Relaxed point defects in Sc2HfN (R-3m)

Each is one defect in a periodic cell, named by the atoms that it adds and removes. Nearby atoms may have rearranged, and its site needn't be the most stable one. Unless it was free, the lattice is the bulk crystal's, which may come from another functional.

One interstitial He atom (HeHf6N6Sc12, net moment 1.3 μB), relaxed in r2SCAN with the lattice free:
25
Lattice="-0.0008 5.5835 -0.0001 -4.8352 2.7925 0.002 -0.006 -1.8621 15.9221" pbc="T T T"
N -1.61 0.856 1.241
N -3.223 3.648 1.242
N -4.834 6.44 1.243
Hf -3.229 1.791 2.478
Hf -4.833 4.569 2.476
Hf -1.602 4.582 2.478
Sc -4.832 2.719 5.041
Sc -1.608 2.719 5.16
Sc -3.22 5.509 5.162
He -0.004 -0.074 7.312
Sc -3.12 1.725 7.915
Sc -0.005 1.908 7.918
Sc -1.72 4.52 7.92
Sc -1.621 0.856 10.623
Sc -3.226 3.648 10.623
Sc -0.006 3.64 10.622
Hf -3.229 1.785 13.286
Hf -0.006 1.786 13.285
Hf -1.618 4.576 13.285
N -0.005 -0.075 14.522
N -1.618 2.715 14.525
N -3.228 5.507 14.526
Sc -1.617 0.854 15.844
Sc -3.229 3.646 15.844
Sc -4.841 6.438 15.835
